Relaxed structures from a DFT study of EtSH adsorbed on bare monoclinic HfO2(-111)

They can include metastable forms and reference structures, such as a clean host or a free molecule. Learned potentials proposed many of the starting structures, and made any amorphous part.

A slab (C2H6Hf36O72S), relaxed in r2SCAN+rVV10 with the first 36 atoms held:
117
Lattice="11.8704 0 0 -4.9449 11.0328 0 0 0 30" pbc="T T F"
O 7.925 3.174 5
O 2.319 6.852 5
O -3.286 10.529 5
O 10.59 0.415 5.448
O 4.985 4.093 5.448
O -0.62 7.771 5.448
O 4.385 0.5 5.553
O -1.22 4.177 5.553
O 5.045 7.855 5.553
O 8.164 0.628 5.949
Hf 9.442 2.306 5.904
O 2.559 4.306 5.949
Hf 3.837 5.984 5.904
O -3.046 7.983 5.949
Hf -1.768 9.662 5.904
O 1.771 1.988 6.135
O 8.036 5.665 6.135
O 2.431 9.343 6.135
Hf 3.791 2.556 6.16
Hf -1.815 6.234 6.16
Hf 4.451 9.911 6.16
Hf 6.25 0.095 6.445
Hf 0.579 0.316 6.425
Hf 0.645 3.773 6.445
Hf 6.844 3.994 6.425
Hf 6.91 7.45 6.445
Hf 1.239 7.671 6.425
O 5.826 2.099 6.943
O 0.221 5.776 6.943
O 6.486 9.454 6.943
O -0.571 2.208 7.154
O 5.695 5.886 7.154
O 0.089 9.564 7.154
O 8.513 3.061 7.492
O 2.908 6.738 7.492
O -2.697 10.416 7.492
O 3.742 2.901 8.128
O -1.87 6.581 8.133
O 4.398 10.248 8.132
O 6.639 0.182 8.495
O 1.03 3.859 8.496
O 7.303 7.537 8.5
O 0.224 0.261 8.735
O 6.493 3.943 8.735
O 0.887 7.623 8.733
Hf 5.488 2.023 9.031
Hf -0.132 5.711 9.047
Hf 6.152 9.374 9.033
O 4.209 0.435 9.175
O -1.395 4.106 9.185
O 4.874 7.787 9.187
Hf -0.286 2.244 9.268
Hf 5.985 5.923 9.274
Hf 0.37 9.598 9.271
Hf 8.539 3.541 9.5
Hf 2.937 7.216 9.495
Hf -2.672 10.898 9.495
O 9.643 1.67 9.579
O 4.046 5.349 9.584
O -1.562 9.033 9.595
Hf 8.375 0.081 9.737
Hf 2.767 3.756 9.732
Hf -2.818 7.424 9.769
O 1.759 1.844 10.032
O 2.419 9.194 10.046
O 8.027 5.519 10.054
O 7.218 1.916 10.278
O 1.625 5.596 10.262
O -3.987 9.27 10.284
O 4.512 2.872 10.647
O 5.171 10.232 10.647
O -1.102 6.541 10.659
O -0.256 2.737 11.275
O 6.016 6.424 11.28
O 0.419 10.143 11.267
O 8.824 3.564 11.612
O 3.242 7.256 11.615
O -2.391 10.952 11.61
O 8.032 0.008 11.832
O 2.426 3.687 11.823
O -3.163 7.367 11.874
Hf 1.406 1.799 12.338
Hf 7.606 2.009 12.328
Hf 7.679 5.467 12.347
Hf 2 5.689 12.306
Hf 2.075 9.138 12.305
Hf -3.612 9.38 12.329
O 0.871 7.486 12.469
O 0.207 0.13 12.619
Hf 4.463 3.234 12.613
O 6.478 3.799 12.61
Hf 5.116 10.584 12.615
Hf -1.142 6.904 12.708
O 0.105 5.16 12.85
Hf -0.548 10.851 12.846
O 5.705 1.481 12.883
Hf -1.196 3.48 12.861
Hf 5.08 7.158 12.868
O 6.35 8.844 12.86
O 9.471 1.608 13.225
O 3.867 5.281 13.219
O -1.763 9.037 13.229
O 3.265 1.696 13.32
O -2.343 5.323 13.328
O 3.911 9.046 13.328
O 0.324 2.609 13.773
O 6.589 6.274 13.774
O 0.942 9.893 13.776
H 1.81 6.635 14.843
H 0.178 8.596 14.836
S -0.399 7.449 15.333
H 0.512 4.553 15.423
C 1.166 6.6 15.732
C 0.942 5.178 16.206
H 1.897 4.734 16.492
H 1.662 7.204 16.493
H 0.284 5.159 17.076

A slab (C2H6Hf36O72S), relaxed in r2SCAN+rVV10 with the first 36 atoms held:
117
Lattice="11.8704 0 0 -4.9449 11.0328 0 0 0 30" pbc="T T F"
O 7.925 3.174 5
O 2.319 6.852 5
O -3.286 10.529 5
O 10.59 0.415 5.448
O 4.985 4.093 5.448
O -0.62 7.771 5.448
O 4.385 0.5 5.553
O -1.22 4.177 5.553
O 5.045 7.855 5.553
O 8.164 0.628 5.949
Hf 9.442 2.306 5.904
O 2.559 4.306 5.949
Hf 3.837 5.984 5.904
O -3.046 7.983 5.949
Hf -1.768 9.662 5.904
O 1.771 1.988 6.135
O 8.036 5.665 6.135
O 2.431 9.343 6.135
Hf 3.791 2.556 6.16
Hf -1.815 6.234 6.16
Hf 4.451 9.911 6.16
Hf 6.25 0.095 6.445
Hf 0.579 0.316 6.425
Hf 0.645 3.773 6.445
Hf 6.844 3.994 6.425
Hf 6.91 7.45 6.445
Hf 1.239 7.671 6.425
O 5.826 2.099 6.943
O 0.221 5.776 6.943
O 6.486 9.454 6.943
O -0.571 2.208 7.154
O 5.695 5.886 7.154
O 0.089 9.564 7.154
O 8.513 3.061 7.492
O 2.908 6.738 7.492
O -2.697 10.416 7.492
O 3.732 2.904 8.133
O -1.873 6.568 8.123
O 4.397 10.243 8.134
O 6.64 0.178 8.499
O 1.03 3.836 8.497
O 7.294 7.542 8.493
O 0.236 0.268 8.731
O 6.491 3.942 8.73
O 0.886 7.625 8.732
Hf 5.478 2.03 9.03
Hf -0.099 5.699 9.041
Hf 6.14 9.372 9.034
O 4.214 0.432 9.184
O -1.379 4.101 9.234
O 4.869 7.787 9.213
Hf -0.293 2.236 9.277
Hf 5.985 5.926 9.273
Hf 0.38 9.595 9.276
O 9.632 1.668 9.55
Hf 8.534 3.537 9.485
Hf 2.918 7.189 9.527
Hf -2.664 10.884 9.476
O 4.059 5.349 9.586
O -1.566 9.038 9.576
Hf 8.372 0.076 9.742
Hf -2.838 7.434 9.731
Hf 2.761 3.794 9.758
O 8.034 5.513 10.035
O 1.773 1.837 10.064
O 2.43 9.182 10.058
O 1.625 5.592 10.25
O 7.219 1.922 10.28
O -3.986 9.282 10.279
O 4.508 2.88 10.642
O -1.111 6.582 10.605
O 5.199 10.263 10.647
O -0.283 2.59 11.321
O 6.047 6.453 11.269
O 0.416 10.108 11.279
O 8.855 3.555 11.6
O -2.388 10.948 11.606
O 3.212 7.227 11.674
O 8.046 0.006 11.831
O -3.161 7.367 11.831
O 2.411 3.675 11.854
Hf 1.499 1.722 12.241
Hf 7.611 1.991 12.331
Hf 7.671 5.481 12.345
Hf 2.082 9.114 12.33
Hf -3.591 9.366 12.332
Hf 2.024 5.661 12.507
O 0.836 7.473 12.525
Hf 4.49 3.228 12.603
O 6.515 3.789 12.584
O 0.013 5.088 12.598
Hf -1.131 6.885 12.575
Hf 5.143 10.591 12.616
O 0.252 0.148 12.707
Hf -1.268 3.501 12.796
O 6.377 8.853 12.837
O 5.722 1.477 12.886
Hf 5.089 7.158 12.861
Hf -0.5 10.811 12.889
O 4.053 5.232 13.089
O 9.486 1.62 13.239
O -1.73 8.984 13.21
O 3.269 1.674 13.32
O -2.345 5.338 13.32
O 3.951 9.061 13.302
O 0.376 2.652 13.849
O 6.621 6.296 13.773
O 1.006 9.93 13.772
H 0.873 3.319 14.382
S 1.588 5.356 14.995
H 3.786 7.366 15.19
H 3.885 4.839 15.512
C 3.12 5.454 15.987
C 3.615 6.877 16.157
H 4.549 6.904 16.721
H 2.873 7.497 16.662
H 2.886 5.017 16.959

A slab (C2H6Hf36O72S), relaxed in r2SCAN+rVV10 with the first 36 atoms held:
117
Lattice="11.8704 0 0 -4.9449 11.0328 0 0 0 30" pbc="T T F"
O 7.925 3.174 5
O 2.319 6.852 5
O -3.286 10.529 5
O 10.59 0.415 5.448
O 4.985 4.093 5.448
O -0.62 7.771 5.448
O 4.385 0.5 5.553
O -1.22 4.177 5.553
O 5.045 7.855 5.553
O 8.164 0.628 5.949
Hf 9.442 2.306 5.904
O 2.559 4.306 5.949
Hf 3.837 5.984 5.904
O -3.046 7.983 5.949
Hf -1.768 9.662 5.904
O 1.771 1.988 6.135
O 8.036 5.665 6.135
O 2.431 9.343 6.135
Hf 3.791 2.556 6.16
Hf -1.815 6.234 6.16
Hf 4.451 9.911 6.16
Hf 6.25 0.095 6.445
Hf 0.579 0.316 6.425
Hf 0.645 3.773 6.445
Hf 6.844 3.994 6.425
Hf 6.91 7.45 6.445
Hf 1.239 7.671 6.425
O 5.826 2.099 6.943
O 0.221 5.776 6.943
O 6.486 9.454 6.943
O -0.571 2.208 7.154
O 5.695 5.886 7.154
O 0.089 9.564 7.154
O 8.513 3.061 7.492
O 2.908 6.738 7.492
O -2.697 10.416 7.492
O 3.734 2.901 8.134
O -1.868 6.569 8.131
O 4.402 10.254 8.129
O 6.634 0.181 8.496
O 1.038 3.859 8.5
O 7.298 7.536 8.495
O 0.228 0.265 8.736
O 6.492 3.945 8.732
O 0.884 7.615 8.735
Hf 5.473 2.033 9.047
Hf -0.113 5.697 9.033
Hf 6.148 9.378 9.031
O 4.211 0.428 9.192
O -1.39 4.109 9.189
O 4.87 7.789 9.179
Hf -0.281 2.244 9.274
Hf 5.975 5.919 9.27
Hf 0.374 9.598 9.269
Hf 8.542 3.537 9.493
Hf 2.932 7.22 9.495
Hf -2.672 10.895 9.501
O 9.65 1.671 9.581
O 4.041 5.356 9.59
O -1.568 9.024 9.575
Hf 8.371 0.078 9.733
Hf -2.836 7.435 9.737
Hf 2.786 3.747 9.769
O 8.024 5.516 10.046
O 2.42 9.199 10.032
O 1.761 1.84 10.055
O 7.231 1.919 10.262
O 1.618 5.592 10.285
O -3.993 9.27 10.278
O -1.093 6.556 10.647
O 5.173 10.229 10.647
O 4.507 2.873 10.659
O -0.254 2.738 11.282
O 6.018 6.448 11.271
O 0.399 10.076 11.278
O 8.844 3.577 11.614
O 3.212 7.271 11.61
O -2.389 10.916 11.614
O 8.03 0.006 11.823
O -3.18 7.36 11.831
O 2.439 3.687 11.874
Hf 1.41 1.785 12.348
Hf 7.605 2.011 12.305
Hf 7.678 5.457 12.306
Hf 1.992 5.701 12.33
Hf 2.065 9.151 12.341
Hf -3.605 9.361 12.329
O 6.484 3.798 12.512
O 0.211 0.117 12.618
Hf -1.15 6.904 12.616
O 0.868 7.481 12.63
Hf 5.122 10.585 12.613
Hf 4.454 3.222 12.707
O 5.697 1.475 12.824
Hf -1.188 3.476 12.87
O 0.081 5.162 12.854
Hf 5.057 7.166 12.851
O 6.363 8.831 12.875
Hf -0.535 10.83 12.865
O 9.467 1.603 13.222
O 3.843 5.355 13.229
O -1.742 8.957 13.228
O 3.256 1.643 13.329
O -2.356 5.367 13.33
O 3.926 9.048 13.322
O 0.32 2.595 13.777
O 6.552 6.216 13.778
O 0.988 9.968 13.774
H 5.824 4.825 14.836
H 6.795 2.044 14.948
H 8.103 4.221 15.327
S 5.143 3.749 15.352
C 6.598 2.725 15.782
C 7.81 3.56 16.146
H 8.652 2.906 16.383
H 6.281 2.096 16.615
H 7.606 4.189 17.013

A slab (C2H6Hf36O72S), relaxed in r2SCAN+rVV10 with the first 36 atoms held:
117
Lattice="11.8704 0 0 -4.9449 11.0328 0 0 0 30" pbc="T T F"
O 7.925 3.174 5
O 2.319 6.852 5
O -3.286 10.529 5
O 10.59 0.415 5.448
O 4.985 4.093 5.448
O -0.62 7.771 5.448
O 4.385 0.5 5.553
O -1.22 4.177 5.553
O 5.045 7.855 5.553
O 8.164 0.628 5.949
Hf 9.442 2.306 5.904
O 2.559 4.306 5.949
Hf 3.837 5.984 5.904
O -3.046 7.983 5.949
Hf -1.768 9.662 5.904
O 1.771 1.988 6.135
O 8.036 5.665 6.135
O 2.431 9.343 6.135
Hf 3.791 2.556 6.16
Hf -1.815 6.234 6.16
Hf 4.451 9.911 6.16
Hf 6.25 0.095 6.445
Hf 0.579 0.316 6.425
Hf 0.645 3.773 6.445
Hf 6.844 3.994 6.425
Hf 6.91 7.45 6.445
Hf 1.239 7.671 6.425
O 5.826 2.099 6.943
O 0.221 5.776 6.943
O 6.486 9.454 6.943
O -0.571 2.208 7.154
O 5.695 5.886 7.154
O 0.089 9.564 7.154
O 8.513 3.061 7.492
O 2.908 6.738 7.492
O -2.697 10.416 7.492
O 3.742 2.901 8.128
O -1.87 6.581 8.132
O 4.398 10.249 8.132
O 6.639 0.182 8.495
O 1.03 3.858 8.496
O 7.303 7.537 8.499
O 0.224 0.261 8.735
O 6.493 3.943 8.736
O 0.887 7.623 8.733
Hf 5.488 2.023 9.031
Hf -0.131 5.71 9.046
Hf 6.151 9.375 9.033
O 4.209 0.435 9.174
O -1.395 4.105 9.185
O 4.874 7.787 9.188
Hf -0.286 2.244 9.269
Hf 5.985 5.923 9.274
Hf 0.37 9.598 9.271
Hf 8.539 3.541 9.5
Hf 2.936 7.215 9.495
Hf -2.672 10.899 9.495
O 9.643 1.67 9.579
O 4.046 5.349 9.584
O -1.562 9.034 9.596
Hf 8.375 0.081 9.738
Hf 2.767 3.756 9.732
Hf -2.82 7.425 9.767
O 1.76 1.845 10.033
O 2.419 9.194 10.046
O 8.027 5.518 10.053
O 7.218 1.916 10.279
O 1.625 5.595 10.262
O -3.987 9.272 10.283
O 4.513 2.871 10.648
O 5.171 10.232 10.648
O -1.105 6.54 10.655
O -0.257 2.735 11.277
O 6.017 6.424 11.279
O 0.42 10.146 11.268
O 8.825 3.564 11.613
O 3.241 7.256 11.616
O -2.391 10.952 11.61
O 8.033 0.007 11.833
O 2.426 3.687 11.823
O -3.165 7.368 11.872
Hf 1.406 1.799 12.34
Hf 7.608 2.009 12.329
Hf 7.68 5.466 12.346
Hf 1.998 5.688 12.306
Hf 2.075 9.138 12.304
Hf -3.613 9.382 12.328
O 0.867 7.487 12.458
O 0.207 0.13 12.622
Hf 4.464 3.234 12.613
O 6.479 3.798 12.61
Hf 5.116 10.583 12.616
Hf -1.147 6.908 12.7
O 0.1 5.162 12.844
Hf -0.547 10.85 12.847
O 5.707 1.48 12.886
Hf -1.192 3.482 12.865
Hf 5.08 7.157 12.867
O 6.349 8.844 12.859
O 9.471 1.607 13.227
O 3.869 5.281 13.217
O -1.764 9.037 13.229
O 3.267 1.696 13.32
O -2.345 5.326 13.328
O 3.91 9.044 13.33
O 0.329 2.614 13.775
O 6.589 6.274 13.774
O 0.942 9.887 13.778
H 1.801 6.665 14.768
H 0.202 8.565 14.86
S -0.398 7.413 15.321
H 0.871 5.43 15.634
C 1.141 6.487 15.627
C 1.845 6.914 16.901
H 2.105 7.972 16.864
H 2.764 6.338 17.027
H 1.21 6.747 17.77

A slab (C2H6Hf36O72S), relaxed in r2SCAN+rVV10 with the first 36 atoms held:
117
Lattice="11.8704 0 0 -4.9449 11.0328 0 0 0 30" pbc="T T F"
O 7.925 3.174 5
O 2.319 6.852 5
O -3.286 10.529 5
O 10.59 0.415 5.448
O 4.985 4.093 5.448
O -0.62 7.771 5.448
O 4.385 0.5 5.553
O -1.22 4.177 5.553
O 5.045 7.855 5.553
O 8.164 0.628 5.949
Hf 9.442 2.306 5.904
O 2.559 4.306 5.949
Hf 3.837 5.984 5.904
O -3.046 7.983 5.949
Hf -1.768 9.662 5.904
O 1.771 1.988 6.135
O 8.036 5.665 6.135
O 2.431 9.343 6.135
Hf 3.791 2.556 6.16
Hf -1.815 6.234 6.16
Hf 4.451 9.911 6.16
Hf 6.25 0.095 6.445
Hf 0.579 0.316 6.425
Hf 0.645 3.773 6.445
Hf 6.844 3.994 6.425
Hf 6.91 7.45 6.445
Hf 1.239 7.671 6.425
O 5.826 2.099 6.943
O 0.221 5.776 6.943
O 6.486 9.454 6.943
O -0.571 2.208 7.154
O 5.695 5.886 7.154
O 0.089 9.564 7.154
O 8.513 3.061 7.492
O 2.908 6.738 7.492
O -2.697 10.416 7.492
O 3.732 2.894 8.133
O -1.874 6.561 8.125
O 4.394 10.236 8.134
O 6.637 0.175 8.499
O 1.031 3.849 8.498
O 7.29 7.538 8.494
O 0.23 0.262 8.731
O 6.491 3.938 8.733
O 0.887 7.619 8.729
Hf 5.482 2.026 9.031
Hf -0.108 5.699 9.037
Hf 6.142 9.374 9.034
O 4.218 0.43 9.207
O -1.38 4.104 9.234
O 4.872 7.783 9.221
Hf -0.286 2.23 9.273
Hf 5.981 5.915 9.272
Hf 0.374 9.591 9.274
Hf 8.54 3.533 9.495
Hf 2.925 7.197 9.511
Hf -2.67 10.895 9.496
O 9.633 1.663 9.55
O 4.045 5.345 9.577
O -1.574 9.036 9.563
Hf 8.371 0.071 9.744
Hf -2.841 7.437 9.73
Hf 2.759 3.767 9.757
O 8.035 5.511 10.038
O 1.767 1.84 10.057
O 2.422 9.18 10.056
O 7.22 1.914 10.28
O 1.62 5.595 10.275
O -3.99 9.278 10.28
O 4.514 2.888 10.64
O -1.092 6.609 10.605
O 5.189 10.255 10.649
O -0.293 2.594 11.298
O 6.026 6.397 11.277
O 0.391 10.042 11.293
O 8.831 3.557 11.615
O -2.395 10.931 11.623
O 3.194 7.228 11.655
O -3.173 7.354 11.826
O 3.085 11.02 11.834
O 2.413 3.675 11.852
Hf 1.424 1.765 12.343
Hf 7.611 1.988 12.331
Hf 7.678 5.454 12.348
Hf 2.069 9.117 12.35
Hf -3.599 9.36 12.334
Hf 2.005 5.671 12.421
Hf 4.48 3.213 12.606
O 6.504 3.774 12.64
O 0.013 5.11 12.589
Hf -1.151 6.881 12.574
Hf 5.128 10.568 12.621
O 0.232 0.11 12.719
O 0.858 7.448 12.68
O 5.703 1.453 12.831
Hf -1.208 3.461 12.831
O 6.357 8.823 12.812
Hf 5.089 7.136 12.86
Hf -0.528 10.812 12.879
O 3.984 5.233 13.141
O 9.47 1.587 13.236
O -1.744 8.962 13.231
O 3.27 1.677 13.339
O -2.342 5.354 13.341
O 3.933 9.032 13.328
O 0.363 2.68 13.791
O 6.613 6.285 13.774
O 0.989 9.941 13.785
H 1.32 3.943 14.72
S 1.804 5.176 15.143
H -0.569 5.598 15.072
H 0.545 7.889 15.25
C 0.218 5.801 15.803
C 0.325 7.282 16.13
H -0.62 7.63 16.552
H -0.005 5.213 16.693
H 1.108 7.462 16.868

A slab (C2H6Hf36O72S), relaxed in r2SCAN+rVV10 with the first 36 atoms held:
117
Lattice="11.8704 0 0 -4.9449 11.0328 0 0 0 30" pbc="T T F"
O 7.925 3.174 5
O 2.319 6.852 5
O -3.286 10.529 5
O 10.59 0.415 5.448
O 4.985 4.093 5.448
O -0.62 7.771 5.448
O 4.385 0.5 5.553
O -1.22 4.177 5.553
O 5.045 7.855 5.553
O 8.164 0.628 5.949
Hf 9.442 2.306 5.904
O 2.559 4.306 5.949
Hf 3.837 5.984 5.904
O -3.046 7.983 5.949
Hf -1.768 9.662 5.904
O 1.771 1.988 6.135
O 8.036 5.665 6.135
O 2.431 9.343 6.135
Hf 3.791 2.556 6.16
Hf -1.815 6.234 6.16
Hf 4.451 9.911 6.16
Hf 6.25 0.095 6.445
Hf 0.579 0.316 6.425
Hf 0.645 3.773 6.445
Hf 6.844 3.994 6.425
Hf 6.91 7.45 6.445
Hf 1.239 7.671 6.425
O 5.826 2.099 6.943
O 0.221 5.776 6.943
O 6.486 9.454 6.943
O -0.571 2.208 7.154
O 5.695 5.886 7.154
O 0.089 9.564 7.154
O 8.513 3.061 7.492
O 2.908 6.738 7.492
O -2.697 10.416 7.492
O 3.734 2.898 8.134
O -1.869 6.567 8.132
O 4.401 10.254 8.129
O 6.634 0.182 8.497
O 1.036 3.857 8.499
O 7.299 7.535 8.496
O 0.228 0.264 8.736
O 6.492 3.944 8.732
O 0.883 7.615 8.735
Hf 5.475 2.033 9.047
Hf -0.115 5.696 9.032
Hf 6.148 9.378 9.032
O 4.211 0.428 9.196
O -1.39 4.108 9.193
O 4.872 7.789 9.183
Hf -0.282 2.244 9.273
Hf 5.976 5.918 9.271
Hf 0.374 9.597 9.27
Hf 8.541 3.537 9.496
Hf 2.933 7.221 9.494
Hf -2.671 10.893 9.501
O 9.65 1.67 9.58
O 4.04 5.356 9.586
O -1.57 9.023 9.574
Hf 8.371 0.078 9.734
Hf -2.837 7.432 9.74
Hf 2.787 3.747 9.766
O 8.023 5.514 10.049
O 2.42 9.2 10.029
O 1.761 1.839 10.055
O 7.23 1.919 10.267
O 1.617 5.591 10.28
O -3.993 9.27 10.279
O -1.093 6.555 10.648
O 5.174 10.23 10.647
O 4.511 2.88 10.657
O -0.256 2.734 11.284
O 6.014 6.434 11.275
O 0.395 10.065 11.279
O 8.838 3.573 11.618
O 3.209 7.272 11.606
O -2.389 10.918 11.617
O 8.03 0.002 11.824
O -3.183 7.357 11.833
O 2.438 3.684 11.87
Hf 1.411 1.78 12.341
Hf 7.603 2.005 12.312
Hf 7.675 5.456 12.322
Hf 1.987 5.701 12.322
Hf 2.064 9.146 12.339
Hf -3.606 9.359 12.33
O 6.485 3.792 12.548
O 0.211 0.115 12.622
Hf -1.153 6.902 12.617
O 0.866 7.477 12.632
Hf 5.121 10.582 12.614
Hf 4.452 3.219 12.707
O 5.692 1.464 12.8
Hf 5.054 7.164 12.85
Hf -1.189 3.472 12.872
O 0.081 5.158 12.858
O 6.361 8.828 12.869
Hf -0.531 10.828 12.867
O 9.472 1.599 13.218
O 3.827 5.359 13.23
O -1.746 8.953 13.229
O 3.252 1.649 13.338
O -2.354 5.363 13.33
O 3.925 9.043 13.324
O 0.33 2.597 13.778
O 6.545 6.222 13.784
O 0.986 9.959 13.773
H 5.889 4.744 14.913
S 5.309 3.571 15.319
H 2.354 3.002 15.502
H 3.586 5.162 15.746
C 3.928 4.281 16.289
C 2.816 3.262 16.456
H 3.186 2.343 16.915
H 2.041 3.672 17.105
H 4.34 4.588 17.25

A slab (C2H6Hf36O72S), relaxed in r2SCAN+rVV10 with the first 36 atoms held:
117
Lattice="11.8704 0 0 -4.9449 11.0328 0 0 0 30" pbc="T T F"
O 7.925 3.174 5
O 2.319 6.852 5
O -3.286 10.529 5
O 10.59 0.415 5.448
O 4.985 4.093 5.448
O -0.62 7.771 5.448
O 4.385 0.5 5.553
O -1.22 4.177 5.553
O 5.045 7.855 5.553
O 8.164 0.628 5.949
Hf 9.442 2.306 5.904
O 2.559 4.306 5.949
Hf 3.837 5.984 5.904
O -3.046 7.983 5.949
Hf -1.768 9.662 5.904
O 1.771 1.988 6.135
O 8.036 5.665 6.135
O 2.431 9.343 6.135
Hf 3.791 2.556 6.16
Hf -1.815 6.234 6.16
Hf 4.451 9.911 6.16
Hf 6.25 0.095 6.445
Hf 0.579 0.316 6.425
Hf 0.645 3.773 6.445
Hf 6.844 3.994 6.425
Hf 6.91 7.45 6.445
Hf 1.239 7.671 6.425
O 5.826 2.099 6.943
O 0.221 5.776 6.943
O 6.486 9.454 6.943
O -0.571 2.208 7.154
O 5.695 5.886 7.154
O 0.089 9.564 7.154
O 8.513 3.061 7.492
O 2.908 6.738 7.492
O -2.697 10.416 7.492
O 3.734 2.898 8.134
O -1.869 6.568 8.132
O 4.401 10.254 8.129
O 6.634 0.182 8.497
O 1.037 3.857 8.499
O 7.299 7.536 8.496
O 0.229 0.265 8.735
O 6.492 3.944 8.732
O 0.883 7.615 8.735
Hf 5.475 2.033 9.047
Hf -0.115 5.697 9.031
Hf 6.148 9.379 9.032
O 4.211 0.428 9.196
O -1.39 4.108 9.192
O 4.872 7.789 9.182
Hf -0.282 2.244 9.273
Hf 5.976 5.918 9.271
Hf 0.374 9.597 9.27
Hf 8.541 3.537 9.496
Hf 2.933 7.221 9.493
Hf -2.671 10.893 9.501
O 9.65 1.671 9.58
O 4.04 5.356 9.587
O -1.57 9.023 9.575
Hf 8.371 0.078 9.734
Hf -2.837 7.433 9.74
Hf 2.787 3.747 9.766
O 8.023 5.514 10.049
O 2.42 9.2 10.029
O 1.761 1.839 10.055
O 7.23 1.919 10.267
O 1.617 5.591 10.28
O -3.993 9.27 10.279
O -1.093 6.556 10.648
O 5.174 10.23 10.647
O 4.511 2.88 10.657
O -0.256 2.735 11.284
O 6.014 6.435 11.275
O 0.395 10.066 11.279
O 8.837 3.574 11.617
O 3.209 7.274 11.606
O -2.389 10.919 11.617
O 8.03 0.003 11.824
O -3.183 7.358 11.833
O 2.438 3.685 11.87
Hf 1.411 1.781 12.341
Hf 7.603 2.006 12.312
Hf 7.675 5.456 12.322
Hf 1.987 5.702 12.322
Hf 2.064 9.147 12.339
Hf -3.606 9.36 12.33
O 6.485 3.793 12.549
O 0.211 0.116 12.622
Hf -1.153 6.902 12.617
O 0.866 7.478 12.631
Hf 5.121 10.583 12.614
Hf 4.452 3.22 12.707
O 5.692 1.466 12.802
Hf 5.054 7.165 12.85
Hf -1.189 3.473 12.872
O 0.081 5.159 12.858
O 6.361 8.829 12.869
Hf -0.531 10.829 12.867
O 9.472 1.6 13.218
O 3.827 5.36 13.228
O -1.745 8.954 13.229
O 3.252 1.65 13.338
O -2.354 5.364 13.329
O 3.925 9.044 13.324
O 0.33 2.598 13.778
O 6.545 6.223 13.783
O 0.986 9.96 13.773
H 5.893 4.744 14.91
S 5.304 3.579 15.322
H 2.343 3.038 15.504
H 3.596 5.188 15.732
C 3.928 4.309 16.283
C 2.804 3.304 16.456
H 3.162 2.387 16.927
H 2.03 3.73 17.096
H 4.34 4.62 17.242

A slab (C2H6Hf36O72S), relaxed in r2SCAN+rVV10 with the first 36 atoms held:
117
Lattice="11.8704 0 0 -4.9449 11.0328 0 0 0 30" pbc="T T F"
O 7.925 3.174 5
O 2.319 6.852 5
O -3.286 10.529 5
O 10.59 0.415 5.448
O 4.985 4.093 5.448
O -0.62 7.771 5.448
O 4.385 0.5 5.553
O -1.22 4.177 5.553
O 5.045 7.855 5.553
O 8.164 0.628 5.949
Hf 9.442 2.306 5.904
O 2.559 4.306 5.949
Hf 3.837 5.984 5.904
O -3.046 7.983 5.949
Hf -1.768 9.662 5.904
O 1.771 1.988 6.135
O 8.036 5.665 6.135
O 2.431 9.343 6.135
Hf 3.791 2.556 6.16
Hf -1.815 6.234 6.16
Hf 4.451 9.911 6.16
Hf 6.25 0.095 6.445
Hf 0.579 0.316 6.425
Hf 0.645 3.773 6.445
Hf 6.844 3.994 6.425
Hf 6.91 7.45 6.445
Hf 1.239 7.671 6.425
O 5.826 2.099 6.943
O 0.221 5.776 6.943
O 6.486 9.454 6.943
O -0.571 2.208 7.154
O 5.695 5.886 7.154
O 0.089 9.564 7.154
O 8.513 3.061 7.492
O 2.908 6.738 7.492
O -2.697 10.416 7.492
O 3.734 2.887 8.132
O -1.871 6.581 8.135
O 4.397 10.264 8.119
O 6.634 0.187 8.494
O 1.035 3.851 8.5
O 7.3 7.525 8.496
O 0.228 0.274 8.731
O 6.496 3.945 8.727
O 0.889 7.622 8.735
Hf 5.483 2.019 9.031
Hf -0.125 5.711 9.029
Hf 6.163 9.376 9.039
O 4.213 0.428 9.208
O -1.39 4.109 9.186
O 4.879 7.783 9.188
Hf -0.289 2.243 9.282
Hf 5.984 5.92 9.27
Hf 0.377 9.604 9.284
Hf 8.536 3.55 9.487
Hf 2.937 7.223 9.496
Hf -2.68 10.853 9.496
O 9.652 1.682 9.601
O 4.035 5.349 9.562
O -1.551 9.022 9.579
Hf 8.372 0.081 9.726
Hf 2.774 3.771 9.732
Hf -2.852 7.455 9.771
O 2.422 9.2 10.043
O 1.778 1.817 10.064
O 8.033 5.523 10.055
O 7.225 1.933 10.28
O 1.616 5.598 10.277
O -3.976 9.279 10.257
O 4.531 2.902 10.637
O -1.091 6.555 10.649
O 5.12 10.211 10.597
O -0.203 2.796 11.296
O 5.99 6.365 11.278
O 0.421 10.102 11.295
O 8.862 3.578 11.605
O 3.233 7.242 11.609
O -2.357 10.922 11.639
O 8.057 0.019 11.838
O 2.428 3.669 11.82
O -3.18 7.388 11.865
Hf 1.519 1.706 12.229
O 0.14 0.196 12.309
Hf 7.618 2.01 12.33
Hf 2.014 5.668 12.328
Hf 2.085 9.136 12.343
Hf 7.669 5.504 12.351
Hf -3.575 9.398 12.482
Hf 4.496 3.251 12.602
O 6.52 3.807 12.633
Hf -1.113 6.903 12.611
O 0.906 7.449 12.624
Hf 5.132 10.572 12.558
O 6.318 8.836 12.665
Hf -1.257 3.506 12.801
Hf 5.072 7.186 12.85
O 5.732 1.487 12.868
O 0.123 5.106 12.895
Hf -0.508 10.82 12.909
O -1.582 8.886 13.148
O 9.504 1.661 13.233
O 3.873 5.269 13.218
O 3.315 1.723 13.274
O -2.326 5.346 13.31
O 3.93 9.033 13.327
O 0.345 2.546 13.849
O 6.6 6.333 13.77
O 1.037 9.959 13.783
H 0.274 1.861 14.531
S -3.725 10.551 14.764
H -0.66 10.471 15.496
H -2.436 8.806 15.808
C -2.662 9.84 16.072
C -1.388 10.634 16.299
H 3.352 0.669 16.381
H -3.27 9.827 16.977
H -0.885 10.304 17.212
